Relaxed structures: Pm-3m LaB6(111) on Pnma Tl2BeF4(100)

2 cells of LaB6(111) on 1 of Tl2BeF4(100), with [10-1] along [010]; the film is strained by +0.3% and −2.3% in the plane and +0.7% along its normal. The learned potential PET-MAD placed the film on the substrate, for up to three pairs of terminations. DFT then relaxed up to 6 Å on each side of the interface, with the rest of the substrate held and the rest of the film rigid, and the same atoms of each slab alone.

The interface (60 B, 10 Be, 40 F, 10 La and 20 Tl atoms), relaxed in r2SCAN+rVV10:
140
Lattice="5.7316 0 0 0 10.1866 0 0 0 44.8" pbc="T T F"
Tl 4.237 3.011 6.575
F 4.297 6.344 7.168
F 2.814 1.421 7.93
F 0.285 1.886 7.918
Tl 4.283 8.884 7.951
F 1.147 9.668 8.13
Be 1.417 0.964 8.493
Be 4.277 5.874 8.606
F 4.255 4.3 8.705
F 3.03 6.42 9.369
F 5.532 6.395 9.382
Tl 1.407 4.274 9.468
F 1.444 1.12 10.045
Tl 4.3 1.88 10.394
Tl 1.422 8.328 10.532
F 4.301 9.255 10.88
Tl 4.292 6.07 11.929
F 0.168 3.583 12.007
F 2.7 3.581 12.011
F 1.431 5.744 12.1
Be 4.299 9.357 12.426
Be 1.433 4.264 12.596
F 4.299 0.654 12.927
F 3.027 8.681 13.009
F 5.571 8.681 13.009
Tl 1.433 0.926 13.155
F 1.433 4.175 14.139
Tl 4.299 3.152 14.31
Tl 1.433 7.035 14.511
F 4.299 6.012 14.682
Tl 4.299 9.261 15.665
F 0.161 1.505 15.812
F 2.705 1.505 15.812
F 1.433 9.533 15.894
Be 4.299 5.923 16.225
Be 1.433 0.83 16.395
F 4.299 4.439 16.726
F 3.027 6.598 16.808
F 5.571 6.598 16.808
Tl 1.433 4.167 16.954
F 1.433 0.918 17.938
Tl 4.299 1.942 18.109
Tl 1.433 8.245 18.31
F 4.299 9.268 18.481
Tl 4.299 6.019 19.465
F 0.161 3.588 19.611
F 2.705 3.588 19.611
F 1.433 5.747 19.693
Be 4.299 9.357 20.024
Be 1.433 4.257 20.189
F 4.32 0.652 20.537
F 3.022 8.693 20.595
F 5.552 8.653 20.602
Tl 1.436 0.985 20.749
F 1.446 4.184 21.721
Tl 4.28 3.22 22.148
Tl 1.398 6.986 22.12
F 4.82 6.23 23.189
Tl 4.284 9.423 23.276
F 0.128 1.395 23.437
F 2.68 1.441 23.381
F 1.437 9.482 23.583
Be 1.431 0.786 24.01
F 2.571 6.102 24.327
Be 4.064 5.709 24.419
F 4.162 4.181 24.562
Tl 1.226 3.839 24.737
F 1.474 0.95 25.582
F 4.632 6.359 25.743
Tl 1.367 7.933 25.794
B 4.396 0.285 27.754
B 0.744 3.986 27.755
B 2.349 3.993 27.758
B 1.543 5.399 27.796
B 3.582 9.076 27.758
B 5.206 9.071 27.781
La 1.538 1.044 28.006
La 4.406 6.136 28.096
B 4.405 1.726 28.548
B 3.545 3.24 28.565
B 5.274 3.237 28.563
B 1.536 6.817 28.623
B 0.662 8.341 28.639
B 2.399 8.34 28.616
B 3.532 2.217 30.012
B 5.283 2.215 30.011
B 4.41 3.744 30.029
B 0.67 7.316 30.075
B 2.415 7.317 30.065
B 1.543 8.845 30.075
La 1.542 4.442 30.56
La 4.406 9.491 30.559
B 1.542 0.005 31.045
B 0.667 1.529 31.038
B 2.415 1.531 31.039
B 4.408 5.081 31.041
B 3.534 6.616 31.058
B 5.281 6.616 31.063
B 0.669 0.51 32.475
B 2.414 0.512 32.475
B 1.54 2.042 32.479
B 3.535 5.59 32.479
B 5.278 5.591 32.481
B 4.405 7.121 32.497
La 4.407 2.699 32.995
La 1.541 7.792 32.995
B 1.539 3.398 33.465
B 0.668 4.89 33.478
B 2.415 4.887 33.478
B 4.405 8.491 33.465
B 3.534 9.984 33.478
B 5.281 9.98 33.478
B 4.406 0.312 34.923
B 0.672 3.886 34.925
B 2.408 3.885 34.925
B 1.54 5.406 34.923
B 3.537 8.979 34.925
B 5.274 8.978 34.925
La 1.544 0.999 35.371
La 4.409 6.092 35.371
B 4.407 1.677 35.901
B 3.547 3.183 35.914
B 5.266 3.183 35.913
B 1.541 6.771 35.901
B 0.681 8.276 35.914
B 2.4 8.276 35.913
B 3.558 2.174 37.388
B 5.259 2.175 37.387
B 4.407 3.664 37.397
B 0.692 7.268 37.388
B 2.393 7.268 37.387
B 1.541 8.757 37.397
La 1.539 4.376 37.729
La 4.404 9.47 37.729
B 1.54 0.022 38.147
B 0.743 1.419 38.145
B 2.344 1.414 38.146
B 4.406 5.116 38.147
B 3.609 6.512 38.145
B 5.21 6.508 38.146

The strained slab of Pm-3m LaB6(111) alone (60 B and 10 La atoms), relaxed in r2SCAN+rVV10:
70
Lattice="5.7316 0 0 0 10.1866 0 0 0 24" pbc="T T F"
B 4.405 0.281 6.803
B 0.735 3.973 6.787
B 2.344 3.973 6.788
B 1.539 5.374 6.803
B 3.601 9.066 6.787
B 5.209 9.066 6.788
La 1.539 1.021 7.248
La 4.405 6.114 7.248
B 4.405 1.714 7.603
B 3.54 3.229 7.604
B 5.27 3.228 7.604
B 1.539 6.807 7.604
B 0.674 8.322 7.604
B 2.404 8.322 7.604
B 3.531 2.213 9.06
B 5.278 2.212 9.06
B 4.405 3.739 9.066
B 0.666 7.306 9.06
B 2.413 7.305 9.06
B 1.539 8.833 9.066
La 1.539 4.411 9.598
La 4.405 9.504 9.598
B 0.662 1.519 10.071
B 2.416 1.52 10.072
B 4.405 5.08 10.06
B 3.528 6.612 10.071
B 5.282 6.613 10.072
B 1.539 10.174 10.06
B 0.667 0.494 11.498
B 2.412 0.495 11.498
B 1.538 2.025 11.509
B 3.533 5.587 11.498
B 5.277 5.589 11.498
B 4.404 7.118 11.509
La 4.405 2.688 12.013
La 1.539 7.782 12.013
B 1.537 3.388 12.483
B 0.666 4.88 12.497
B 2.413 4.877 12.496
B 4.403 8.481 12.483
B 3.532 9.973 12.497
B 5.279 9.97 12.496
B 4.405 0.302 13.941
B 0.67 3.875 13.943
B 2.406 3.874 13.943
B 1.539 5.395 13.941
B 3.536 8.969 13.943
B 5.272 8.967 13.943
La 1.542 0.989 14.389
La 4.408 6.082 14.389
B 4.405 1.667 14.919
B 3.546 3.172 14.932
B 5.264 3.172 14.931
B 1.54 6.76 14.919
B 0.68 8.265 14.932
B 2.398 8.265 14.931
B 3.557 2.164 16.406
B 5.258 2.164 16.405
B 4.405 3.654 16.415
B 0.691 7.257 16.406
B 2.392 7.258 16.405
B 1.54 8.747 16.415
La 1.537 4.366 16.747
La 4.403 9.459 16.747
B 1.539 0.012 17.165
B 0.741 1.409 17.163
B 2.342 1.404 17.164
B 4.404 5.105 17.165
B 3.607 6.502 17.163
B 5.208 6.497 17.164
